Relaxed crystal structures

BaSrTi2O6 (P4/mmm), relaxed in B3LYP:
{"group": "P4/mmm", "cell": {"a": 3.974, "c": 7.946}, "sites": [["Ba", "1a", 0, 0, 0], ["Sr", "1b", 0, 0, 0.5], ["Ti", "2h", 0.5, 0.5, 0.2555], ["O", "1c", 0.5, 0.5, 0], ["O", "1d", 0.5, 0.5, 0.5], ["O", "4i", 0, 0.5, 0.2586]]}

SrLaAlTiO6 (F-43m), relaxed in B3LYP:
{"group": "F-43m", "cell": {"a": 7.734}, "sites": [["Ti", "4a", 0, 0, 0], ["Al", "4b", 0.5, 0.5, 0.5], ["Sr", "4c", 0.25, 0.25, 0.25], ["La", "4d", 0.75, 0.75, 0.75], ["O", "24f", 0.2527, 0, 0]]}

SrLaAlTiO6 (F-43m), relaxed in HSE06:
{"group": "F-43m", "cell": {"a": 7.667}, "sites": [["Ti", "4a", 0, 0, 0], ["Al", "4b", 0.5, 0.5, 0.5], ["Sr", "4c", 0.25, 0.25, 0.25], ["La", "4d", 0.75, 0.75, 0.75], ["O", "24f", 0.2526, 0, 0]]}

Ca3YAlTi3O12 (P1), relaxed in B3LYP:
{"group": "P1", "cell": {"a": 5.347, "b": 5.459, "c": 7.613, "alpha": 89.83, "beta": 89.99, "gamma": 90.44}, "sites": [["Y", "1a", 0.986, 0.0613, 0.2418], ["Ca", "1a", 0.0033, 0.9622, 0.7605], ["Ca", "1a", 0.4924, 0.4619, 0.7611], ["Ca", "1a", 0.5088, 0.5416, 0.2433], ["Al", "1a", 0.0005, 0.5059, -0.0002], ["Ti", "1a", 0.4927, -0.0021, -0.0025], ["Ti", "1a", 0.0001, 0.514, 0.5021], ["Ti", "1a", 0.4909, 0.0063, 0.5018], ["O", "1a", 0.0779, 0.4735, 0.2474], ["O", "1a", 0.9265, 0.5199, 0.749], ["O", "1a", 0.574, 0.0202, 0.7472], ["O", "1a", 0.4087, 0.9776, 0.2496], ["O", "1a", 0.7216, 0.2841, 0.0425], ["O", "1a", 0.7959, 0.7918, 0.0433], ["O", "1a", 0.7121, 0.282, 0.4504], ["O", "1a", 0.8042, 0.7953, 0.45], ["O", "1a", 0.287, 0.7124, 0.9604], ["O", "1a", 0.211, 0.2139, 0.9654], ["O", "1a", 0.3033, 0.6972, 0.5384], ["O", "1a", 0.204, 0.1956, 0.5343]]}

Ca3YAlTi3O12 (Pc), relaxed in B3LYP:
{"group": "Pc", "cell": {"a": 9.291, "b": 5.464, "c": 9.287, "beta": 109.68}, "sites": [["Al", "2a", -0.001, 0.2544, -0.0003], ["Ti", "2a", 0.4918, 0.2498, 0.4953], ["Ti", "2a", 0.2408, 0.7421, 0.2417], ["Ti", "2a", 0.7532, 0.7441, 0.7519], ["Y", "2a", 0.8701, 0.8083, 0.1182], ["Ca", "2a", 0.366, 0.7946, 0.6195], ["Ca", "2a", 0.1249, 0.7087, 0.8779], ["Ca", "2a", 0.6298, 0.7104, 0.3792], ["O", "2a", 0.9152, 0.2243, 0.1621], ["O", "2a", 0.413, 0.2302, 0.6643], ["O", "2a", 0.0778, 0.2707, 0.8335], ["O", "2a", 0.5861, 0.2716, 0.3344], ["O", "2a", 0.8381, 0.0402, 0.8795], ["O", "2a", 0.3359, 0.0401, 0.3781], ["O", "2a", 0.1631, 0.4584, 0.1246], ["O", "2a", 0.6763, 0.4539, 0.6288], ["O", "2a", 0.8784, 0.5458, 0.9241], ["O", "2a", 0.3761, 0.5404, 0.4182], ["O", "2a", 0.1201, 0.9596, 0.0866], ["O", "2a", 0.6337, 0.9666, 0.586]]}

Ca3TbAlTi3O12 (Pc), relaxed in B3LYP:
{"group": "Pc", "cell": {"a": 9.301, "b": 5.465, "c": 9.295, "beta": 109.66}, "sites": [["Al", "2a", 0.9995, 0.2544, 0.9997], ["Ti", "2a", 0.4915, 0.2503, 0.4952], ["Ti", "2a", 0.2412, 0.7426, 0.2419], ["Ti", "2a", 0.7528, 0.7441, 0.7514], ["Tb", "2a", 0.8703, 0.8061, 0.1184], ["Ca", "2a", 0.366, 0.7941, 0.6195], ["Ca", "2a", 0.1246, 0.709, 0.8777], ["Ca", "2a", 0.6298, 0.7112, 0.3791], ["O", "2a", 0.9148, 0.2269, 0.1614], ["O", "2a", 0.413, 0.2299, 0.6644], ["O", "2a", 0.0797, 0.2698, 0.835], ["O", "2a", 0.5867, 0.2712, 0.3351], ["O", "2a", 0.8388, 0.0397, 0.8792], ["O", "2a", 0.3361, 0.0405, 0.3781], ["O", "2a", 0.1629, 0.4591, 0.1247], ["O", "2a", 0.6742, 0.4555, 0.6281], ["O", "2a", 0.8784, 0.544, 0.9221], ["O", "2a", 0.376, 0.5403, 0.418], ["O", "2a", 0.1203, 0.96, 0.087], ["O", "2a", 0.6337, 0.9669, 0.5862]]}

KLa4AlTi2O12 (P4/mmm), relaxed in B3LYP:
{"group": "P4/mmm", "cell": {"a": 3.764, "c": 20.683}, "sites": [["Al", "1a", 0, 0, 0], ["K", "1b", 0, 0, 0.5], ["La", "2h", 0.5, 0.5, 0.0905], ["La", "2g", 0, 0, 0.239], ["Ti", "2h", 0.5, 0.5, 0.3459], ["O", "2f", 0, 0.5, 0], ["O", "2g", 0, 0, 0.0978], ["O", "2h", 0.5, 0.5, 0.199], ["O", "4i", 0, 0.5, 0.3134], ["O", "2h", 0.5, 0.5, 0.4266]]}

Ca3TbAlTi3O12 (Pc), relaxed in B3LYP:
{"group": "Pn", "cell": {"a": 5.346, "b": 10.929, "c": 7.611, "beta": 90}, "sites": [["Al", "2a", -0.0025, 0.126, -0.0005], ["Ti", "2a", 0.0007, 0.6194, -0.006], ["Ti", "2a", 0.4968, 0.8744, -0.0013], ["Ti", "2a", 0.5096, 0.3671, -0.0036], ["Tb", "2a", 0.9872, 0.9021, 0.2494], ["Ca", "2a", 0.9911, 0.3966, 0.25], ["Ca", "2a", 0.0047, 0.8585, 0.7495], ["Ca", "2a", 0.0116, 0.3499, 0.75], ["O", "2a", 0.0712, 0.1124, 0.2473], ["O", "2a", 0.0767, 0.6166, 0.2514], ["O", "2a", 0.9111, 0.1318, 0.753], ["O", "2a", 0.9194, 0.6391, 0.7509], ["O", "2a", 0.7165, 0.0193, 0.0406], ["O", "2a", 0.7074, 0.5204, 0.0409], ["O", "2a", 0.2895, 0.2262, 0.954], ["O", "2a", 0.2929, 0.7308, 0.9608], ["O", "2a", 0.7914, 0.2683, 0.0382], ["O", "2a", 0.7938, 0.7746, 0.0477], ["O", "2a", 0.2115, 0.9845, 0.9594], ["O", "2a", 0.2048, 0.4808, 0.9595]]}

CaSmAlTiO6 (Pc), relaxed in B3LYP:
{"group": "Pn", "cell": {"a": 5.349, "b": 5.432, "c": 7.591, "beta": 89.94}, "sites": [["Al", "2a", 0, 0.2528, 0], ["Ti", "2a", 0.5007, 0.7445, -0.0007], ["Sm", "2a", 0.9912, 0.7949, 0.2496], ["Ca", "2a", 0.0082, 0.7134, 0.7505], ["O", "2a", 0.0724, 0.2333, 0.2474], ["O", "2a", 0.9252, 0.2675, 0.7531], ["O", "2a", 0.7199, 0.0368, 0.0387], ["O", "2a", 0.2874, 0.4588, 0.9608], ["O", "2a", 0.793, 0.5361, 0.0394], ["O", "2a", 0.2147, 0.9677, 0.9619]]}

Ca8Ti7SiO24 (P-1), relaxed in B3LYP:
{"group": "P-1", "cell": {"a": 9.311, "b": 5.426, "c": 9.315, "alpha": 89.94, "beta": 109.7, "gamma": 90.07}, "sites": [["Si", "1a", 0, 0, 0], ["Ti", "1g", 0, 0.5, 0.5], ["Ti", "1f", 0.5, 0, 0.5], ["Ti", "1e", 0.5, 0.5, 0], ["Ti", "2i", 0.2445, 0.501, 0.2466], ["Ti", "2i", 0.2487, -0.0008, 0.7529], ["Ca", "2i", 0.8738, 0.5389, 0.1175], ["Ca", "2i", 0.3726, 0.5366, 0.6224], ["Ca", "2i", 0.8741, 0.9649, 0.6262], ["Ca", "2i", 0.3652, 0.9643, 0.1206], ["O", "2i", 0.9135, 0.9862, 0.1491], ["O", "2i", 0.4127, 0.9824, 0.6639], ["O", "2i", 0.9129, 0.5174, 0.6623], ["O", "2i", 0.4068, 0.5162, 0.1596], ["O", "2i", 0.1493, 0.2086, 0.1165], ["O", "2i", 0.6638, 0.2162, 0.6238], ["O", "2i", 0.1638, 0.29, 0.6289], ["O", "2i", 0.6656, 0.2936, 0.1275], ["O", "2i", 0.8807, 0.2677, 0.914], ["O", "2i", 0.3706, 0.2855, 0.4099], ["O", "2i", 0.8776, 0.2069, 0.4141], ["O", "2i", 0.3773, 0.2085, 0.9155]]}

Ca3DyAlTi3O12 (Pc), relaxed in B3LYP:
{"group": "Pc", "cell": {"a": 9.291, "b": 5.464, "c": 9.286, "beta": 109.66}, "sites": [["Al", "2a", 0.9993, 0.2543, 0.9996], ["Ti", "2a", 0.4917, 0.2501, 0.4952], ["Ti", "2a", 0.2408, 0.7423, 0.2416], ["Ti", "2a", 0.7533, 0.7438, 0.7517], ["Dy", "2a", 0.8699, 0.8085, 0.1178], ["Ca", "2a", 0.3661, 0.7946, 0.6195], ["Ca", "2a", 0.1246, 0.7087, 0.8778], ["Ca", "2a", 0.63, 0.7108, 0.3791], ["O", "2a", 0.9152, 0.2249, 0.1619], ["O", "2a", 0.4132, 0.2298, 0.6645], ["O", "2a", 0.0779, 0.2704, 0.8334], ["O", "2a", 0.5862, 0.2716, 0.3345], ["O", "2a", 0.8384, 0.0398, 0.8797], ["O", "2a", 0.3359, 0.0399, 0.3782], ["O", "2a", 0.1633, 0.4584, 0.1244], ["O", "2a", 0.6759, 0.4542, 0.6286], ["O", "2a", 0.8785, 0.5455, 0.9238], ["O", "2a", 0.3758, 0.5401, 0.4182], ["O", "2a", 0.1201, 0.9598, 0.0866], ["O", "2a", 0.6341, 0.9667, 0.5861]]}

Dy2Ti2O7 (C2/m), relaxed in B3LYP:
{"group": "C2/m", "cell": {"a": 6.848, "b": 9.417, "c": 5.246, "beta": 101.66}, "sites": [["Dy", "4g", 0, 0.3106, 0], ["Ti", "4i", 0.2408, 0, 0.4024], ["O", "2c", 0, 0, 0.5], ["O", "4i", 0.417, 0, 0.7213], ["O", "8j", 0.2334, 0.1607, 0.2068]]}

Ca3DyAlTi3O12 (Pc), relaxed in B3LYP:
{"group": "Pc", "cell": {"a": 18.581, "b": 5.464, "c": 9.29, "beta": 109.68}, "sites": [["Al", "2a", 0.0006, 0.2547, 0.0011], ["Al", "2a", 0.2475, 0.2543, 0.4977], ["Ti", "2a", 0.4938, 0.2511, 0.9936], ["Ti", "2a", 0.7473, 0.2515, 0.4971], ["Ti", "2a", 0.1238, 0.7435, 0.2491], ["Ti", "2a", 0.3679, 0.7429, 0.7394], ["Ti", "2a", 0.6227, 0.7446, 0.2443], ["Ti", "2a", 0.8786, 0.744, 0.7537], ["Dy", "2a", 0.9358, 0.8089, 0.1187], ["Dy", "2a", 0.1827, 0.8084, 0.6164], ["Ca", "2a", 0.4319, 0.7938, 0.119], ["Ca", "2a", 0.6843, 0.7943, 0.6216], ["Ca", "2a", 0.0653, 0.7072, 0.8815], ["Ca", "2a", 0.3098, 0.7093, 0.3755], ["Ca", "2a", 0.5615, 0.712, 0.8763], ["Ca", "2a", 0.8166, 0.7101, 0.3815], ["O", "2a", 0.9592, 0.2252, 0.1647], ["O", "2a", 0.2047, 0.2253, 0.6591], ["O", "2a", 0.4541, 0.2295, 0.1639], ["O", "2a", 0.7084, 0.2298, 0.668], ["O", "2a", 0.039, 0.2719, 0.8313], ["O", "2a", 0.2866, 0.2704, 0.3315], ["O", "2a", 0.5428, 0.2696, 0.8396], ["O", "2a", 0.7947, 0.2714, 0.3381], ["O", "2a", 0.9204, 0.0397, 0.8825], ["O", "2a", 0.1675, 0.0374, 0.3784], ["O", "2a", 0.4159, 0.0401, 0.8772], ["O", "2a", 0.6688, 0.0426, 0.3805], ["O", "2a", 0.0855, 0.4507, 0.1248], ["O", "2a", 0.3293, 0.4585, 0.6225], ["O", "2a", 0.5831, 0.4605, 0.1306], ["O", "2a", 0.8397, 0.4531, 0.6324], ["O", "2a", 0.9411, 0.5457, 0.9273], ["O", "2a", 0.1867, 0.545, 0.4216], ["O", "2a", 0.4355, 0.5387, 0.9164], ["O", "2a", 0.6903, 0.5414, 0.4221], ["O", "2a", 0.0632, 0.966, 0.0856], ["O", "2a", 0.308, 0.9603, 0.5853], ["O", "2a", 0.5629, 0.9587, 0.0887], ["O", "2a", 0.8183, 0.9654, 0.5889]]}

Tb2Ti2O7 (C2/m), relaxed in B3LYP:
{"group": "C2/m", "cell": {"a": 6.915, "b": 9.449, "c": 5.246, "beta": 101.8}, "sites": [["Tb", "4g", 0, 0.31, 0], ["Ti", "4i", 0.2389, 0, 0.4038], ["O", "2c", 0, 0, 0.5], ["O", "4i", 0.4142, 0, 0.721], ["O", "8j", 0.2344, 0.1598, 0.208]]}

Ca3TbAlTi3O12 (Pc), relaxed in HSE06:
{"group": "Pc", "cell": {"a": 9.241, "b": 5.41, "c": 9.227, "beta": 109.8}, "sites": [["Ti", "2a", 0.998, 0.2581, 0.998], ["Ti", "2a", 0.5069, 0.2478, 0.4977], ["Ti", "2a", 0.2546, 0.7496, 0.2478], ["Al", "2a", 0.7513, 0.7473, 0.7492], ["Tb", "2a", 0.867, 0.805, 0.1151], ["Ca", "2a", 0.378, 0.7882, 0.6215], ["Ca", "2a", 0.1301, 0.7127, 0.8764], ["Ca", "2a", 0.6326, 0.7081, 0.3781], ["O", "2a", 0.9107, 0.2289, 0.161], ["O", "2a", 0.4129, 0.2308, 0.6613], ["O", "2a", 0.0788, 0.2721, 0.8274], ["O", "2a", 0.5944, 0.2661, 0.3397], ["O", "2a", 0.8371, 0.036, 0.8737], ["O", "2a", 0.3376, 0.0349, 0.3753], ["O", "2a", 0.1677, 0.4554, 0.1224], ["O", "2a", 0.6714, 0.4588, 0.6285], ["O", "2a", 0.8765, 0.5482, 0.9177], ["O", "2a", 0.3758, 0.5369, 0.4133], ["O", "2a", 0.1204, 0.9563, 0.0844], ["O", "2a", 0.6334, 0.9636, 0.5881]]}

Ca3TbAlTi3O12 (Ibca), relaxed in B3LYP:
{"group": "Ibca", "cell": {"a": 12.762, "b": 12.654, "c": 12.824}, "sites": [["Tb", "8a", 0, 0, 0], ["Ti", "8b", 0.25, 0.25, 0.25], ["Ca", "8c", 0.1241, 0, 0.25], ["Ca", "8d", 0.25, 0.1231, 0], ["Ca", "8e", 0, 0.25, 0.1274], ["Al", "8c", 0.3731, 0, 0.25], ["Ti", "8d", 0.25, 0.3696, 0], ["Ti", "8e", 0, 0.25, 0.3717], ["O", "16f", 0.9624, 0.0565, 0.1602], ["O", "16f", 0.1617, 0.9628, 0.0585], ["O", "16f", 0.0604, 0.1627, 0.9649], ["O", "16f", 0.2959, 0.2231, 0.3983], ["O", "16f", 0.3978, 0.2977, 0.2183], ["O", "16f", 0.2175, 0.3961, 0.2899]]}

Ca3TbAlTi3O12 (Ia-3), relaxed in B3LYP:
{"group": "Ia-3", "cell": {"a": 12.761}, "sites": [["Tb", "8a", 0, 0, 0], ["Al", "8b", 0.25, 0.25, 0.25], ["Ca", "24d", 0.1257, 0, 0.25], ["Ti", "24d", 0.3685, 0, 0.25], ["O", "48e", 0.9635, 0.058, 0.1609], ["O", "48e", 0.2941, 0.2205, 0.3962]]}

Ca3TbAlTi3O12 (R3), relaxed in B3LYP:
{"group": "R3", "cell": {"a": 5.296, "c": 30.099}, "sites": [["Al", "3a", 0, 0, 0.0763], ["Ti", "3a", 0, 0, 0.4224], ["Ti", "3a", 0, 0, 0.5752], ["Ti", "3a", 0, 0, 0.9247], ["Tb", "3a", 0, 0, 0.1786], ["Ca", "3a", 0, 0, 0.3215], ["Ca", "3a", 0, 0, 0.6847], ["Ca", "3a", 0, 0, 0.8125], ["O", "9b", 0.6828, 0.9426, 0.1217], ["O", "9b", 0.6761, 0.9484, 0.6188], ["O", "9b", 0.3248, 0.0534, 0.3812], ["O", "9b", 0.3256, 0.0491, 0.8782]]}

CaTiO3 (R-3), relaxed in B3LYP:
{"group": "R-3", "cell": {"a": 5.31, "c": 15.181}, "sites": [["Ca", "6c", 0, 0, 0.3623], ["Ti", "6c", 0, 0, 0.1489], ["O", "18f", 0.3252, 0.0545, 0.2407]]}
